Relaxed surfaces of Sc2GaAl5 (P4/mmm)

Miller indices refer to the conventional cell with roughly a = 4.1 Å, c = 8.2 Å. A slab's termination, or an adsorbate's site, needn't be the most stable one. Unless it was free, the lattice is the bulk crystal's, which may come from another functional.

A (112) slab (25 Al, 5 Ga and 10 Sc atoms), relaxed in r2SCAN:
40
Lattice="5.7676 0 0 0 9.988 0 0 0 24.3285" pbc="T T F"
Al 0 1.659 7.315
Al 1.411 4.111 7.298
Al 4.356 4.111 7.298
Al 1.466 9.12 7.326
Al 4.301 9.12 7.326
Ga 2.884 6.672 7.351
Sc 2.884 1.645 7.473
Sc 0 6.627 7.508
Al 1.417 2.489 9.755
Al 4.35 2.489 9.755
Ga 0 4.948 9.769
Sc 2.884 4.974 9.825
Al 1.469 7.502 9.785
Al 4.299 7.502 9.785
Sc 0 9.976 9.826
Al 2.884 9.959 9.774
Al 1.443 0.825 12.156
Al 4.325 0.825 12.156
Sc 0 3.327 12.164
Ga 2.884 3.327 12.164
Al 1.443 5.829 12.173
Al 4.325 5.829 12.173
Al 0 8.321 12.164
Sc 2.884 8.321 12.164
Sc 2.884 1.68 14.504
Sc 0 6.666 14.502
Al 1.469 9.14 14.543
Al 4.299 9.14 14.543
Ga 0 1.706 14.56
Al 1.417 4.165 14.573
Al 4.35 4.165 14.573
Al 2.884 6.683 14.554
Sc 0 0.027 16.82
Sc 2.884 5.009 16.855
Al 1.411 2.543 17.03
Al 4.356 2.543 17.03
Al 0 4.995 17.014
Al 1.466 7.521 17.003
Al 4.301 7.521 17.003
Ga 2.884 9.97 16.977

A (001) slab (10 Al, 2 Ga and 4 Sc atoms), relaxed in r2SCAN with the first 8 atoms held:
16
Lattice="4.0783 0 0 0 4.0783 0 0 0 29.1608" pbc="T T F"
Al 2.039 0 11.508
Al 0 2.039 11.508
Sc 0 0 13.556
Ga 2.039 2.039 13.556
Al 2.039 0 15.604
Al 0 2.039 15.604
Sc 0 0 17.634
Al 2.039 2.039 17.634
Al 2.039 0 7.389
Al 0 2.039 7.389
Al 2.039 2.039 9.427
Sc 0 0 9.488
Al 2.039 0 19.705
Al 0 2.039 19.705
Ga 2.039 2.039 21.646
Sc 0 0 21.756

A (113) slab (60 Al, 12 Ga and 24 Sc atoms), relaxed in r2SCAN:
96
Lattice="5.7676 0 0 0 23.7774 0 0 0 26.7679" pbc="T T F"
Ga 2.884 0.172 7.488
Sc 0 23.706 7.506
Al 1.45 2.454 7.854
Al 4.318 2.454 7.854
Al 1.368 14.377 8.043
Al 4.399 14.377 8.043
Al 0 4.91 8.298
Al 2.884 16.778 8.276
Sc 2.884 4.889 8.486
Sc 0 16.788 8.474
Al 1.423 7.329 8.751
Al 4.345 7.329 8.751
Al 1.483 19.209 8.76
Al 4.285 19.209 8.76
Ga 2.884 9.848 9.334
Ga 0 21.588 9.307
Sc 2.884 21.69 9.34
Sc 0 9.746 9.443
Al 1.437 12.206 9.795
Al 4.331 12.206 9.795
Al 1.455 0.368 9.912
Al 4.313 0.368 9.912
Al 2.884 2.764 10.385
Sc 0 2.795 10.477
Al 0 14.677 10.465
Sc 2.884 14.654 10.451
Al 1.42 5.252 10.875
Al 4.348 5.252 10.875
Al 1.478 17.132 10.864
Al 4.29 17.132 10.864
Ga 0 7.658 11.336
Sc 2.884 7.679 11.41
Sc 0 19.548 11.387
Ga 2.884 19.58 11.351
Al 1.452 10.144 11.88
Al 4.315 10.144 11.88
Al 1.428 22.029 11.854
Al 4.339 22.029 11.854
Al 2.884 12.544 12.336
Al 0 0.706 12.418
Sc 2.884 0.7 12.416
Sc 0 12.568 12.414
Al 1.443 3.145 12.909
Al 4.325 3.145 12.909
Al 1.454 15.011 12.903
Al 4.313 15.011 12.903
Sc 0 5.597 13.388
Ga 2.884 5.604 13.399
Ga 0 17.471 13.369
Sc 2.884 17.478 13.38
Al 1.429 8.064 13.865
Al 4.338 8.064 13.865
Al 1.441 19.93 13.859
Al 4.326 19.93 13.859
Al 0 10.531 14.432
Sc 2.884 10.506 14.354
Sc 0 22.375 14.351
Al 2.884 22.369 14.35
Al 1.455 1.046 14.914
Al 4.312 1.046 14.914
Al 1.432 12.931 14.888
Al 4.336 12.931 14.888
Ga 0 3.495 15.417
Sc 2.884 3.526 15.381
Sc 0 15.396 15.357
Ga 2.884 15.417 15.432
Al 1.406 5.943 15.904
Al 4.362 5.943 15.904
Al 1.464 17.823 15.893
Al 4.304 17.823 15.893
Sc 0 8.42 16.317
Al 2.884 8.398 16.303
Sc 2.884 20.28 16.291
Al 0 20.311 16.383
Al 1.429 22.706 16.856
Al 4.339 22.706 16.856
Al 1.447 10.869 16.973
Al 4.321 10.869 16.973
Sc 2.884 13.329 17.325
Sc 0 1.384 17.427
Ga 0 13.227 17.434
Ga 2.884 1.487 17.461
Al 1.401 3.866 18.008
Al 4.367 3.866 18.008
Al 1.461 15.745 18.017
Al 4.307 15.745 18.017
Sc 2.884 6.287 18.294
Sc 0 18.186 18.282
Al 0 6.297 18.492
Al 2.884 18.165 18.469
Al 1.515 8.698 18.725
Al 4.252 8.698 18.725
Al 1.434 20.621 18.914
Al 4.334 20.621 18.914
Ga 0 22.903 19.28
Sc 2.884 23.146 19.262

A (111) slab (40 Al, 8 Ga and 16 Sc atoms), relaxed in r2SCAN:
64
Lattice="5.7676 0 0 0 17.2987 0 0 0 25.7751" pbc="T T F"
Ga 2.884 17.096 7.414
Sc 0 17.281 7.481
Al 1.401 14.847 8.047
Al 4.367 14.847 8.047
Al 1.494 6.165 8.191
Al 4.274 6.165 8.191
Al 0 12.474 8.648
Al 2.884 3.843 8.67
Sc 0 3.794 8.793
Sc 2.884 12.513 8.82
Al 1.457 10.095 9.34
Al 4.311 10.095 9.34
Al 1.48 1.438 9.403
Al 4.287 1.438 9.403
Ga 2.884 7.752 9.894
Sc 0 7.703 10.2
Ga 0 16.298 10.166
Sc 2.884 16.33 10.28
Al 1.47 5.266 10.804
Al 4.298 5.266 10.804
Al 1.406 13.914 10.801
Al 4.362 13.914 10.801
Al 0 2.875 11.501
Sc 2.884 2.861 11.526
Sc 0 11.534 11.549
Al 2.884 11.52 11.498
Al 1.425 0.496 12.221
Al 4.342 0.496 12.221
Al 1.453 9.162 12.187
Al 4.315 9.162 12.187
Ga 0 6.739 12.843
Sc 2.884 6.746 12.863
Sc 0 15.356 12.912
Ga 2.884 15.363 12.932
Al 1.458 4.308 13.554
Al 4.309 4.308 13.554
Al 1.431 12.94 13.588
Al 4.336 12.94 13.588
Sc 0 1.943 14.249
Sc 2.884 10.568 14.226
Al 2.884 1.928 14.274
Al 0 10.582 14.277
Al 1.478 8.188 14.974
Al 4.29 8.188 14.974
Al 1.414 16.836 14.971
Al 4.354 16.836 14.971
Sc 0 5.772 15.495
Ga 2.884 5.804 15.61
Sc 2.884 14.399 15.575
Ga 0 14.35 15.881
Al 1.404 3.365 16.372
Al 4.364 3.365 16.372
Al 1.427 12.007 16.435
Al 4.341 12.007 16.435
Sc 2.884 1.009 16.982
Sc 0 9.589 16.955
Al 0 0.96 17.105
Al 2.884 9.628 17.127
Al 1.39 15.937 17.584
Al 4.378 15.937 17.584
Al 1.483 7.255 17.728
Al 4.285 7.255 17.728
Sc 2.884 4.821 18.294
Ga 0 5.006 18.361
